Relaxed structures from a DFT study of Ta-Si divacancy in Ta2Si (I4/mcm)

They can include metastable forms and reference structures, such as a clean host or a free molecule. Learned potentials proposed many of the starting structures, and made any amorphous part.

A periodic cell (Si31Ta63), relaxed in r2SCAN:
94
Lattice="0 12.332 0 -12.332 0 0 -6.166 6.166 10.1026" pbc="T T T"
Ta -10.27 1 0.002
Ta -1.025 2.073 0.027
Ta -11.323 4.081 0.004
Ta -8.245 5.149 0
Ta -2.08 5.146 0.004
Ta -4.067 7.173 0.013
Ta -11.339 10.262 0.003
Ta -5.138 10.265 0.034
Ta -8.242 11.354 0.004
Si -9.235 3.043 1.279
Si -3.119 3.051 1.281
Si -12.341 6.157 1.271
Si -6.165 6.179 1.258
Si -9.252 9.256 1.259
Si -3.087 9.332 1.288
Si -12.362 12.333 1.269
Si -6.072 12.294 1.358
Ta -11.34 2.076 2.53
Ta -13.358 4.075 2.525
Ta -7.154 4.092 2.519
Ta -10.251 5.139 2.525
Ta -4.079 5.164 2.526
Ta -8.249 7.176 2.522
Ta -2.1 7.207 2.527
Ta -11.321 8.232 2.524
Ta -5.164 8.254 2.513
Ta -13.277 10.229 2.526
Ta -7.196 10.244 2.507
Ta -10.246 11.352 2.518
Ta -2.211 13.213 2.539
Ta -5.223 2.09 2.579
Ta -8.131 13.266 2.563
Si -9.224 3.048 3.784
Si -3.099 3.067 3.79
Si -12.337 6.158 3.784
Si -6.164 6.182 3.783
Si -9.245 9.261 3.789
Si -3.11 9.35 3.753
Si -12.353 12.329 3.782
Ta -11.311 4.078 5.048
Ta -8.241 5.162 5.044
Ta -4.072 7.182 5.029
Ta -13.357 8.233 5.049
Ta -11.342 10.255 5.046
Ta -5.176 10.341 4.969
Ta -8.179 11.371 4.991
Ta -7.118 14.349 5.007
Ta -13.348 14.406 5.028
Ta -5.169 4.093 5.055
Ta -14.41 5.16 5.051
Ta -10.251 7.18 5.052
Ta -7.134 8.286 5.059
Ta -14.42 11.348 5.053
Ta -10.261 13.312 5.05
Ta -4.104 13.364 5.083
Si -12.329 6.159 6.315
Si -6.161 6.177 6.305
Si -15.443 9.264 6.284
Si -9.245 9.284 6.295
Si -12.342 12.338 6.315
Si -6.155 12.333 6.28
Si -15.411 15.422 6.314
Si -9.219 15.396 6.297
Ta -8.251 7.179 7.55
Ta -10.263 5.141 7.581
Ta -16.425 5.17 7.575
Ta -14.412 7.175 7.574
Ta -11.326 8.239 7.581
Ta -5.165 8.255 7.565
Ta -13.347 10.251 7.565
Ta -7.173 10.26 7.573
Ta -16.432 11.311 7.578
Ta -10.257 11.332 7.579
Ta -14.42 13.339 7.586
Ta -8.242 13.322 7.571
Ta -11.316 14.412 7.576
Ta -5.161 14.414 7.58
Ta -13.334 16.421 7.589
Ta -7.166 16.426 7.579
Si -6.175 6.183 8.834
Si -15.418 9.243 8.839
Si -9.248 9.242 8.839
Si -12.329 12.334 8.839
Si -6.166 12.324 8.836
Si -15.421 15.431 8.844
Si -9.244 15.405 8.84
Si -12.331 6.162 8.864
Ta -10.249 7.163 10.097
Ta -13.342 8.222 10.097
Ta -11.338 10.247 10.099
Ta -16.421 13.335 10.1
Ta -13.326 14.431 10.084
Ta -7.179 14.39 10.099
Ta -8.245 17.498 10.083

A periodic cell (Si31Ta63), relaxed in r2SCAN:
94
Lattice="0 12.332 0 -12.332 0 0 -6.166 6.166 10.1026" pbc="T T T"
Ta -4.09 0.997 0.005
Ta -7.182 2.06 0.02
Ta -2.083 5.162 0.002
Ta -10.236 7.178 0.008
Ta -7.178 8.234 0.003
Ta -11.315 10.268 0.021
Ta -5.164 10.25 0.001
Ta -2.067 11.352 0.021
Si -9.254 3.061 1.264
Si -3.085 3.071 1.267
Si -12.325 6.173 1.259
Si -6.178 6.161 1.268
Si -9.261 9.338 1.288
Si -3.075 9.254 1.256
Si -12.237 12.32 1.296
Si -6.187 12.323 1.263
Ta -11.358 2.143 2.516
Ta -5.173 2.073 2.518
Ta -13.341 4.095 2.521
Ta -7.181 4.076 2.52
Ta -10.238 5.158 2.519
Ta -4.099 5.158 2.532
Ta -8.275 7.205 2.518
Ta -2.074 7.171 2.523
Ta -11.33 8.234 2.528
Ta -5.149 8.23 2.524
Ta -7.108 10.229 2.527
Ta -13.34 10.261 2.526
Ta -4.095 11.338 2.525
Ta -8.361 13.219 2.511
Ta -2.032 13.306 2.53
Si -9.259 3.061 3.801
Si -3.085 3.069 3.78
Si -12.318 6.152 3.798
Si -6.211 6.151 3.796
Si -9.263 9.338 3.751
Si -3.075 9.254 3.791
Si -12.203 12.334 3.771
Si -6.199 12.35 3.792
Ta -5.173 4.069 5.044
Ta -10.215 7.174 5.028
Ta -4.103 7.167 5.049
Ta -11.314 10.257 5.029
Ta -5.17 10.261 5.045
Ta -14.388 11.357 5.03
Ta -4.095 13.33 5.047
Ta -13.345 14.41 5.048
Ta -11.286 4.056 5.077
Ta -8.301 5.088 5.096
Ta -14.414 5.16 5.051
Ta -7.182 8.238 5.051
Ta -13.32 8.251 5.061
Ta -8.26 11.338 5.058
Ta -10.19 13.393 5.114
Ta -7.234 14.429 5.06
Si -6.189 6.146 6.311
Si -12.306 6.154 6.305
Si -9.247 9.246 6.305
Si -15.415 9.26 6.306
Si -12.312 12.347 6.301
Si -6.185 12.348 6.314
Si -15.422 15.412 6.311
Ta -10.211 5.105 7.522
Ta -8.28 13.391 7.55
Ta -11.278 14.444 7.534
Ta -7.216 16.387 7.548
Ta -16.426 5.153 7.574
Ta -14.399 7.166 7.56
Ta -8.264 7.161 7.579
Ta -11.323 8.249 7.563
Ta -5.164 8.233 7.579
Ta -7.172 10.248 7.571
Ta -13.331 10.265 7.566
Ta -16.43 11.331 7.575
Ta -10.251 11.32 7.575
Ta -14.419 13.33 7.571
Ta -5.165 14.421 7.585
Ta -13.333 16.408 7.575
Si -6.179 6.142 8.832
Si -12.305 6.158 8.817
Si -15.409 9.245 8.83
Si -9.254 9.246 8.84
Si -6.183 12.342 8.829
Si -12.324 12.351 8.823
Si -15.412 15.414 8.845
Si -9.246 15.426 8.815
Ta -16.417 7.17 10.086
Ta -7.18 8.229 10.098
Ta -17.493 10.254 10.099
Ta -11.334 10.254 10.098
Ta -14.408 11.318 10.101
Ta -10.255 13.338 10.1
Ta -7.152 14.426 10.092
Ta -14.404 17.505 10.083

A periodic cell (Si31Ta63), relaxed in r2SCAN:
94
Lattice="0 12.332 0 -12.332 0 0 -6.166 6.166 10.1026" pbc="T T T"
Ta -7.178 2.069 0.012
Ta -1.024 2.068 0.009
Ta -11.328 4.083 0.002
Ta -8.248 5.152 0.003
Ta -10.233 7.184 0.019
Ta -4.087 7.176 0.005
Ta -11.299 10.27 0.035
Ta -2.071 11.354 0.014
Si -9.249 3.049 1.271
Si -3.117 3.054 1.284
Si -12.33 6.173 1.266
Si -6.177 6.16 1.267
Si -3.09 9.28 1.273
Si -9.225 9.351 1.308
Si -12.241 12.319 1.295
Si -6.199 12.333 1.301
Ta -11.362 2.142 2.527
Ta -13.359 4.095 2.525
Ta -7.167 4.064 2.518
Ta -10.243 5.152 2.524
Ta -4.091 5.159 2.527
Ta -8.268 7.199 2.526
Ta -2.084 7.185 2.522
Ta -11.313 8.243 2.523
Ta -5.175 8.245 2.52
Ta -13.338 10.249 2.529
Ta -8.351 13.205 2.536
Ta -2.045 13.292 2.527
Ta -5.211 1.998 2.58
Ta -7.073 10.303 2.595
Ta -4.144 11.382 2.558
Si -9.243 3.05 3.78
Si -3.102 3.053 3.784
Si -12.331 6.174 3.788
Si -6.177 6.158 3.779
Si -9.246 9.345 3.761
Si -3.097 9.27 3.787
Si -12.238 12.319 3.756
Ta -11.318 4.078 5.048
Ta -8.245 5.153 5.042
Ta -10.226 7.184 5.036
Ta -4.091 7.166 5.046
Ta -11.317 10.266 5.025
Ta -5.215 10.309 5.005
Ta -14.398 11.362 5.03
Ta -8.188 11.36 5.028
Ta -4.136 13.296 5.024
Ta -7.139 14.333 4.963
Ta -13.345 14.399 5.049
Ta -5.182 4.074 5.052
Ta -14.415 5.148 5.051
Ta -7.167 8.23 5.053
Ta -13.334 8.265 5.063
Ta -10.237 13.322 5.064
Si -12.322 6.166 6.302
Si -6.168 6.158 6.315
Si -15.447 9.273 6.29
Si -9.236 9.268 6.29
Si -12.331 12.333 6.306
Si -6.17 12.341 6.292
Si -15.43 15.39 6.303
Si -9.211 15.398 6.299
Ta -16.428 5.147 7.577
Ta -10.256 5.152 7.574
Ta -14.41 7.179 7.556
Ta -8.252 7.166 7.572
Ta -11.321 8.245 7.563
Ta -5.168 8.243 7.583
Ta -13.343 10.253 7.557
Ta -7.168 10.254 7.577
Ta -16.423 11.328 7.58
Ta -10.259 11.32 7.575
Ta -14.417 13.327 7.579
Ta -8.242 13.337 7.596
Ta -11.319 14.412 7.566
Ta -5.162 14.412 7.59
Ta -13.34 16.419 7.574
Ta -7.166 16.419 7.591
Si -12.336 6.171 8.836
Si -6.168 6.166 8.849
Si -15.411 9.248 8.833
Si -9.253 9.242 8.839
Si -12.332 12.326 8.836
Si -6.156 12.333 8.845
Si -15.412 15.413 8.849
Si -9.251 15.425 8.847
Ta -16.411 7.166 10.089
Ta -10.267 7.162 10.099
Ta -11.336 10.249 10.101
Ta -8.244 11.317 10.101
Ta -13.338 14.397 10.1
Ta -7.158 14.429 10.091
Ta -11.335 16.424 10.099
Ta -14.408 17.504 10.077

A periodic cell (Si31Ta63), relaxed in r2SCAN:
94
Lattice="0 12.332 0 -12.332 0 0 -6.166 6.166 10.1026" pbc="T T T"
Ta -0.95 2.113 0.006
Ta -11.309 4.096 0
Ta -2.103 5.12 0.004
Ta -8.246 5.156 0.004
Ta -10.259 7.182 -0.001
Ta -4.072 7.179 0.003
Ta -1.02 8.252 0.001
Ta -11.335 10.263 0.005
Si -3.126 2.977 1.244
Si -6.085 12.332 1.246
Si -9.228 3.046 1.276
Si -12.344 6.168 1.261
Si -6.162 6.162 1.26
Si -9.228 9.275 1.268
Si -3.101 9.299 1.271
Si -12.353 12.341 1.256
Ta -5.182 2.01 2.539
Ta -11.339 2.08 2.526
Ta -13.359 4.099 2.523
Ta -7.142 4.07 2.532
Ta -10.251 5.149 2.525
Ta -4.065 5.155 2.506
Ta -8.246 7.17 2.526
Ta -2.087 7.191 2.522
Ta -11.322 8.252 2.52
Ta -5.174 8.255 2.518
Ta -13.342 10.268 2.502
Ta -10.257 11.351 2.518
Ta -2.076 13.313 2.54
Ta -7.152 10.313 2.557
Ta -4.127 11.366 2.572
Ta -8.163 13.261 2.553
Si -9.23 3.052 3.78
Si -3.097 3.071 3.777
Si -12.334 6.173 3.787
Si -6.157 6.168 3.778
Si -9.241 9.269 3.786
Si -3.094 9.269 3.789
Si -12.332 12.327 3.792
Ta -5.172 4.086 5.041
Ta -14.419 5.162 5.049
Ta -8.246 5.166 5.028
Ta -4.093 7.168 5.046
Ta -5.2 10.315 5.002
Ta -8.193 11.376 5.002
Ta -4.144 13.322 5.02
Ta -13.334 14.413 5.045
Ta -7.128 14.354 5.002
Ta -11.316 4.086 5.052
Ta -10.26 7.195 5.053
Ta -13.348 8.248 5.059
Ta -7.158 8.251 5.051
Ta -11.331 10.254 5.056
Ta -14.415 11.339 5.067
Ta -10.249 13.323 5.054
Si -12.333 6.166 6.318
Si -6.173 6.163 6.309
Si -15.443 9.25 6.304
Si -9.236 9.282 6.304
Si -12.322 12.333 6.32
Si -6.167 12.338 6.29
Si -15.431 15.4 6.299
Si -9.216 15.409 6.294
Ta -16.43 5.166 7.571
Ta -10.244 5.159 7.56
Ta -14.4 7.152 7.592
Ta -8.251 7.172 7.558
Ta -11.306 8.228 7.597
Ta -5.174 8.251 7.583
Ta -13.325 10.236 7.555
Ta -7.182 10.269 7.582
Ta -16.421 11.331 7.579
Ta -10.229 11.328 7.598
Ta -14.415 13.339 7.577
Ta -8.248 13.346 7.582
Ta -11.323 14.422 7.569
Ta -5.167 14.417 7.582
Ta -13.357 16.433 7.574
Ta -7.179 16.431 7.602
Si -6.19 6.175 8.842
Si -15.406 9.245 8.838
Si -12.33 12.331 8.836
Si -6.179 12.335 8.844
Si -15.421 15.433 8.844
Si -9.254 15.438 8.842
Si -12.233 6.182 8.879
Si -9.264 9.16 8.873
Ta -16.421 7.154 10.096
Ta -13.337 8.243 10.094
Ta -11.337 10.264 10.091
Ta -13.342 14.403 10.097
Ta -11.358 16.359 10.093
Ta -14.373 17.524 10.094
Ta -8.363 17.618 10.099

A periodic cell (Si31Ta63), relaxed in r2SCAN:
94
Lattice="0 12.332 0 -12.332 0 0 -6.166 6.166 10.1026" pbc="T T T"
Ta -4.088 0.992 0
Ta -7.178 2.059 0.019
Ta -11.331 4.092 0
Ta -5.164 4.077 0.004
Ta -8.236 5.154 0
Ta -10.224 7.177 0.018
Ta -4.051 7.217 0.036
Ta -1.033 8.292 0.024
Ta -5.128 10.222 0.038
Ta -11.31 10.261 0.014
Ta -2.1 11.305 0.054
Si -9.256 3.061 1.266
Si -3.083 3.069 1.265
Si -12.339 6.187 1.262
Si -6.16 6.173 1.266
Si -9.257 9.337 1.292
Si -12.261 12.306 1.288
Si -6.175 12.315 1.265
Ta -11.362 2.125 2.523
Ta -5.167 2.073 2.522
Ta -13.342 4.094 2.522
Ta -7.177 4.088 2.525
Ta -10.25 5.163 2.525
Ta -4.076 5.156 2.526
Ta -8.269 7.205 2.52
Ta -2.118 7.227 2.476
Ta -11.326 8.256 2.526
Ta -5.099 8.266 2.479
Ta -13.401 10.195 2.465
Ta -7.097 10.216 2.525
Ta -4.059 11.308 2.493
Ta -8.349 13.219 2.525
Ta -2.05 13.309 2.522
Si -12.254 12.29 3.74
Si -9.257 3.061 3.778
Si -3.083 3.068 3.781
Si -12.354 6.187 3.772
Si -6.165 6.186 3.767
Si -9.255 9.337 3.756
Si -3.083 9.255 3.753
Si -6.166 12.319 3.771
Ta -11.328 4.088 5.045
Ta -5.165 4.086 5.04
Ta -8.242 5.149 5.044
Ta -10.232 7.175 5.026
Ta -4.086 7.173 5.049
Ta -11.309 10.262 5.035
Ta -5.167 10.251 5.047
Ta -14.398 11.345 5.026
Ta -13.346 14.395 5.044
Ta -7.184 14.395 5.027
Ta -14.415 5.16 5.054
Ta -7.177 8.232 5.052
Ta -13.324 8.266 5.06
Ta -8.241 11.338 5.056
Ta -10.252 13.335 5.057
Ta -4.089 13.326 5.051
Si -12.319 6.169 6.303
Si -6.165 6.156 6.312
Si -9.245 9.245 6.303
Si -15.415 9.261 6.301
Si -12.334 12.334 6.304
Si -6.17 12.336 6.316
Si -15.419 15.411 6.312
Si -9.244 15.412 6.32
Ta -16.43 5.153 7.583
Ta -10.253 5.158 7.575
Ta -14.403 7.174 7.558
Ta -8.255 7.16 7.569
Ta -11.327 8.241 7.569
Ta -5.159 8.237 7.576
Ta -13.338 10.259 7.566
Ta -7.168 10.256 7.575
Ta -16.425 11.324 7.575
Ta -10.255 11.319 7.567
Ta -14.412 13.326 7.579
Ta -8.244 13.34 7.59
Ta -11.323 14.413 7.573
Ta -5.16 14.415 7.579
Ta -13.334 16.415 7.573
Ta -7.171 16.417 7.584
Si -12.327 6.149 8.846
Si -15.41 9.245 8.839
Si -9.254 9.244 8.836
Si -12.307 12.335 8.849
Si -15.41 15.411 8.845
Si -6.191 6.157 8.857
Si -6.164 12.355 8.856
Si -9.248 15.428 8.89
Ta -16.421 7.165 10.091
Ta -7.182 8.238 10.1
Ta -8.253 11.329 10.098
Ta -13.342 14.402 10.099
Ta -14.416 17.501 10.091

A periodic cell (Si31Ta63), relaxed in r2SCAN:
94
Lattice="0 12.332 0 -12.332 0 0 -6.166 6.166 10.1026" pbc="T T T"
Ta -10.262 0.991 0.006
Ta -1.014 2.061 0.025
Ta -8.253 5.163 0.002
Ta -2.087 5.163 0.001
Ta -4.067 7.182 0.015
Ta -11.322 10.242 0.007
Ta -5.136 10.283 0.048
Ta -8.229 11.355 0.023
Si -9.252 3.051 1.272
Si -3.081 3.071 1.264
Si -12.346 6.17 1.268
Si -6.154 6.179 1.257
Si -9.215 9.264 1.275
Si -3.089 9.335 1.297
Si -12.353 12.315 1.268
Si -6.1 12.347 1.308
Ta -11.346 2.071 2.529
Ta -5.256 2.23 2.453
Ta -13.356 4.089 2.525
Ta -7.208 4.136 2.515
Ta -10.264 5.151 2.52
Ta -4.048 5.159 2.535
Ta -8.248 7.159 2.514
Ta -2.106 7.215 2.536
Ta -11.312 8.246 2.524
Ta -5.168 8.235 2.521
Ta -10.249 11.353 2.532
Ta -2.187 13.21 2.52
Ta -13.293 10.23 2.56
Ta -7.127 10.314 2.564
Ta -8.152 13.284 2.562
Si -3.131 2.963 3.8
Si -9.237 3.064 3.787
Si -12.351 6.166 3.788
Si -6.152 6.166 3.788
Si -9.237 9.268 3.788
Si -3.131 9.368 3.775
Si -12.37 12.332 3.788
Ta -5.237 12.334 3.789
Ta -14.439 5.117 5.039
Ta -4.048 7.173 5.04
Ta -11.346 10.261 5.046
Ta -8.153 11.38 5.013
Ta -10.25 13.311 5.043
Ta -7.127 14.35 5.011
Ta -13.293 14.434 5.015
Ta -11.312 4.086 5.051
Ta -5.168 4.097 5.054
Ta -8.248 5.173 5.061
Ta -10.265 7.18 5.056
Ta -13.356 8.243 5.05
Ta -7.208 8.196 5.06
Ta -5.256 10.102 5.122
Ta -14.518 11.454 5.055
Si -12.347 6.162 6.307
Si -6.154 6.153 6.318
Si -15.412 9.261 6.311
Si -9.253 9.28 6.303
Si -12.353 12.349 6.307
Si -6.101 12.316 6.268
Si -15.421 15.329 6.278
Si -9.215 15.4 6.3
Ta -5.135 14.381 7.526
Ta -16.399 5.15 7.56
Ta -10.264 5.143 7.582
Ta -14.419 7.169 7.574
Ta -8.253 7.168 7.573
Ta -11.331 8.243 7.587
Ta -5.157 8.234 7.585
Ta -13.346 10.271 7.55
Ta -7.182 10.254 7.59
Ta -16.408 11.324 7.588
Ta -10.262 11.341 7.569
Ta -14.409 13.341 7.591
Ta -8.229 13.31 7.552
Ta -11.322 14.422 7.568
Ta -13.345 16.431 7.583
Ta -7.143 16.394 7.598
Si -12.33 6.166 8.848
Si -6.162 6.156 8.84
Si -15.418 9.248 8.839
Si -9.252 9.25 8.838
Si -12.328 12.342 8.838
Si -6.164 12.332 8.829
Si -15.415 15.43 8.839
Si -9.248 15.4 8.839
Ta -10.242 7.174 10.089
Ta -13.348 8.244 10.088
Ta -17.497 10.255 10.09
Ta -11.323 10.264 10.092
Ta -16.43 13.355 10.095
Ta -13.309 14.436 10.08
Ta -7.179 14.399 10.095
Ta -8.243 17.489 10.087

A periodic cell (Si31Ta63), relaxed in r2SCAN:
94
Lattice="0 12.332 0 -12.332 0 0 -6.166 6.166 10.1026" pbc="T T T"
Ta -10.281 1.003 0
Ta -4.104 0.99 0.014
Ta -1.02 2.074 0.022
Ta -11.323 4.084 0.003
Ta -5.179 4.102 0.012
Ta -8.24 5.159 0.006
Ta -11.344 10.255 0.002
Ta -2.107 11.328 0.008
Ta -5.12 10.284 0.058
Si -9.236 3.053 1.279
Si -3.12 3.064 1.277
Si -12.354 6.163 1.272
Si -6.15 6.236 1.28
Si -3.04 9.246 1.276
Si -9.251 9.26 1.254
Si -12.368 12.308 1.282
Si -6.149 12.333 1.308
Ta -11.338 2.07 2.525
Ta -13.357 4.072 2.523
Ta -7.156 4.122 2.517
Ta -10.253 5.156 2.522
Ta -4.074 5.174 2.526
Ta -8.252 7.193 2.521
Ta -11.327 8.243 2.517
Ta -7.186 10.269 2.499
Ta -10.25 11.348 2.519
Ta -2.154 13.281 2.525
Ta -5.229 2.089 2.561
Ta -2.113 7.222 2.554
Ta -5.062 8.37 2.592
Ta -13.359 10.215 2.578
Ta -8.16 13.287 2.565
Si -3.844 11.192 2.841
Si -9.229 3.063 3.784
Si -3.107 3.068 3.782
Si -12.345 6.17 3.783
Si -6.152 6.218 3.781
Si -9.246 9.271 3.783
Si -12.361 12.325 3.787
Ta -11.319 4.087 5.043
Ta -5.185 4.092 5.04
Ta -14.425 5.149 5.05
Ta -8.237 5.17 5.047
Ta -10.25 7.187 5.048
Ta -4.047 7.219 5.012
Ta -13.393 8.266 5.01
Ta -11.348 10.248 5.044
Ta -5.077 10.233 5.021
Ta -14.445 11.281 5.032
Ta -8.202 11.377 4.987
Ta -4.121 13.313 5
Ta -7.131 14.341 5.01
Ta -13.347 14.415 5.036
Ta -7.161 8.292 5.056
Ta -10.272 13.32 5.051
Si -6.141 12.288 6.24
Si -12.343 6.178 6.3
Si -6.152 6.187 6.297
Si -15.412 9.247 6.285
Si -9.253 9.285 6.298
Si -12.36 12.329 6.306
Si -15.436 15.395 6.296
Si -9.227 15.402 6.296
Ta -10.268 5.143 7.585
Ta -16.432 5.164 7.571
Ta -14.418 7.165 7.58
Ta -8.257 7.174 7.554
Ta -11.331 8.238 7.583
Ta -5.16 8.249 7.577
Ta -7.175 10.247 7.571
Ta -13.333 10.254 7.577
Ta -16.418 11.316 7.576
Ta -10.263 11.334 7.581
Ta -14.42 13.337 7.58
Ta -8.234 13.321 7.563
Ta -11.321 14.413 7.578
Ta -5.172 14.391 7.554
Ta -13.346 16.42 7.577
Ta -7.169 16.423 7.577
Si -6.191 6.172 8.839
Si -15.417 9.248 8.839
Si -9.258 9.237 8.842
Si -12.335 12.342 8.841
Si -6.162 12.314 8.822
Si -15.436 15.421 8.83
Si -9.248 15.406 8.839
Si -12.34 6.154 8.852
Ta -13.346 8.237 10.082
Ta -8.25 11.315 10.097
Ta -16.425 13.334 10.098
Ta -10.242 13.336 10.101
Ta -7.163 14.386 10.074
Ta -13.322 14.455 10.075
Ta -14.429 17.514 10.093

A periodic cell (Si31Ta63), relaxed in r2SCAN:
94
Lattice="0 12.332 0 -12.332 0 0 -6.166 6.166 10.1026" pbc="T T T"
Ta -10.267 0.987 0.009
Ta -7.153 2.039 0.028
Ta -1.014 2.07 0.041
Ta -5.156 4.07 0.003
Ta -4.059 7.169 0.019
Ta -1.004 8.22 0
Ta -5.131 10.251 0.025
Ta -8.24 11.342 -0.001
Si -9.279 9.222 1.232
Si -9.224 3.036 1.282
Si -3.107 3.047 1.285
Si -12.335 6.151 1.268
Si -6.163 6.162 1.256
Si -3.089 9.326 1.294
Si -12.365 12.316 1.28
Si -6.075 12.28 1.331
Ta -7.251 10.195 2.439
Ta -11.325 2.062 2.534
Ta -13.342 4.069 2.523
Ta -7.143 4.082 2.528
Ta -10.246 5.13 2.527
Ta -4.07 5.17 2.522
Ta -8.238 7.168 2.545
Ta -2.094 7.23 2.531
Ta -11.328 8.227 2.522
Ta -5.175 8.234 2.503
Ta -13.303 10.205 2.547
Ta -10.251 11.329 2.516
Ta -5.193 2.031 2.585
Ta -8.132 13.249 2.565
Ta -2.204 13.209 2.55
Si -9.203 3.037 3.787
Si -3.085 3.083 3.783
Si -12.333 6.166 3.788
Si -6.149 6.182 3.785
Si -9.25 9.249 3.792
Si -3.249 9.415 3.788
Ta -5.385 11.549 3.788
Si -12.347 12.315 3.79
Ta -11.296 4.079 5.048
Ta -8.227 5.16 5.041
Ta -4.039 7.137 5.028
Ta -13.395 8.258 5.044
Ta -7.044 8.371 5.024
Ta -8.199 11.357 4.99
Ta -10.248 13.31 5.047
Ta -7.083 14.297 5.01
Ta -13.335 14.405 5.03
Ta -5.164 4.086 5.059
Ta -14.394 5.161 5.053
Ta -10.237 7.175 5.052
Ta -11.337 10.236 5.053
Ta -14.4 11.342 5.071
Ta -4.031 13.416 5.136
Si -6.116 12.24 6.244
Si -12.318 6.167 6.307
Si -6.15 6.2 6.295
Si -15.492 9.255 6.28
Si -9.215 9.271 6.29
Si -12.328 12.329 6.319
Si -15.389 15.444 6.343
Si -9.202 15.391 6.293
Ta -8.236 7.179 7.534
Ta -16.418 11.297 7.55
Ta -8.206 13.32 7.548
Ta -10.247 5.135 7.583
Ta -16.42 5.182 7.581
Ta -14.387 7.17 7.575
Ta -11.31 8.236 7.577
Ta -5.151 8.244 7.59
Ta -13.335 10.226 7.556
Ta -7.159 10.23 7.589
Ta -10.236 11.321 7.572
Ta -14.41 13.323 7.612
Ta -11.303 14.401 7.577
Ta -5.177 14.405 7.576
Ta -13.314 16.417 7.592
Ta -7.153 16.434 7.566
Si -6.18 6.18 8.839
Si -15.394 9.228 8.843
Si -9.235 9.234 8.839
Si -12.309 12.309 8.839
Si -6.155 12.314 8.825
Si -15.426 15.425 8.839
Si -9.228 15.394 8.835
Si -12.315 6.154 8.853
Ta -10.231 7.158 10.089
Ta -17.467 10.246 10.094
Ta -14.401 11.303 10.101
Ta -8.236 11.309 10.101
Ta -16.418 13.313 10.086
Ta -13.323 14.409 10.065
Ta -17.515 16.42 10.097
Ta -8.244 17.484 10.088

A periodic cell (Si31Ta63), relaxed in r2SCAN:
94
Lattice="0 12.332 0 -12.332 0 0 -6.166 6.166 10.1026" pbc="T T T"
Ta -4.08 0.993 0.01
Ta -1.016 2.074 0.021
Ta -11.331 4.097 0.004
Ta -5.163 4.085 0.006
Ta -2.088 5.15 0.003
Ta -8.231 5.166 -0.001
Ta -10.249 7.179 0.001
Ta -4.033 7.222 0.048
Ta -1.059 8.274 0.038
Ta -11.324 10.234 0.011
Ta -5.122 10.27 0.048
Ta -2.132 11.261 0.068
Si -9.242 3.062 1.271
Si -3.109 3.06 1.279
Si -12.345 6.179 1.268
Si -6.141 6.207 1.263
Si -9.204 9.268 1.274
Si -12.362 12.313 1.266
Si -6.167 12.361 1.271
Ta -11.339 2.066 2.526
Ta -5.22 2.091 2.549
Ta -13.35 4.075 2.521
Ta -7.162 4.117 2.52
Ta -10.254 5.16 2.524
Ta -4.064 5.171 2.53
Ta -8.233 7.183 2.523
Ta -2.11 7.239 2.494
Ta -11.3 8.251 2.528
Ta -5.073 8.326 2.48
Ta -13.324 10.195 2.498
Si -4.115 11.285 2.516
Ta -10.243 11.35 2.517
Ta -2.163 13.252 2.524
Ta -7.1 10.332 2.561
Ta -8.174 13.303 2.555
Si -9.235 3.07 3.78
Si -3.102 3.053 3.781
Si -12.352 6.171 3.777
Si -6.146 6.216 3.771
Si -3.049 9.248 3.78
Si -9.21 9.273 3.785
Si -12.354 12.306 3.768
Ta -11.317 4.083 5.044
Ta -5.182 4.093 5.035
Ta -8.235 5.166 5.046
Ta -10.248 7.183 5.048
Ta -11.33 10.252 5.042
Ta -5.142 10.293 4.998
Ta -14.42 11.335 5.04
Ta -8.192 11.383 4.997
Ta -10.265 13.326 5.045
Ta -4.153 13.283 4.98
Ta -13.341 14.399 5.027
Ta -7.139 14.356 5.01
Ta -14.418 5.138 5.051
Ta -4.074 7.164 5.057
Ta -13.327 8.229 5.08
Ta -7.138 8.274 5.074
Si -12.328 6.152 6.314
Si -6.167 6.161 6.317
Si -15.428 9.254 6.298
Si -9.238 9.281 6.3
Si -12.339 12.333 6.309
Si -6.164 12.317 6.272
Si -15.434 15.376 6.292
Si -9.229 15.405 6.302
Ta -10.261 5.149 7.58
Ta -16.43 5.151 7.574
Ta -14.414 7.166 7.575
Ta -8.255 7.173 7.565
Ta -11.322 8.236 7.586
Ta -5.166 8.236 7.574
Ta -13.344 10.258 7.565
Ta -7.167 10.258 7.58
Ta -16.432 11.319 7.57
Ta -10.245 11.336 7.576
Ta -14.409 13.326 7.584
Ta -8.243 13.336 7.574
Ta -11.322 14.414 7.57
Ta -5.171 14.404 7.563
Ta -13.345 16.414 7.576
Ta -7.175 16.41 7.586
Si -9.248 9.241 8.841
Si -15.427 9.252 8.837
Si -12.3 12.343 8.85
Si -6.175 12.351 8.848
Si -15.422 15.414 8.832
Si -6.205 6.148 8.858
Si -12.327 6.151 8.853
Si -9.262 15.417 8.877
Ta -16.443 7.163 10.1
Ta -13.351 8.251 10.071
Ta -13.31 14.443 10.075
Ta -14.419 17.506 10.093
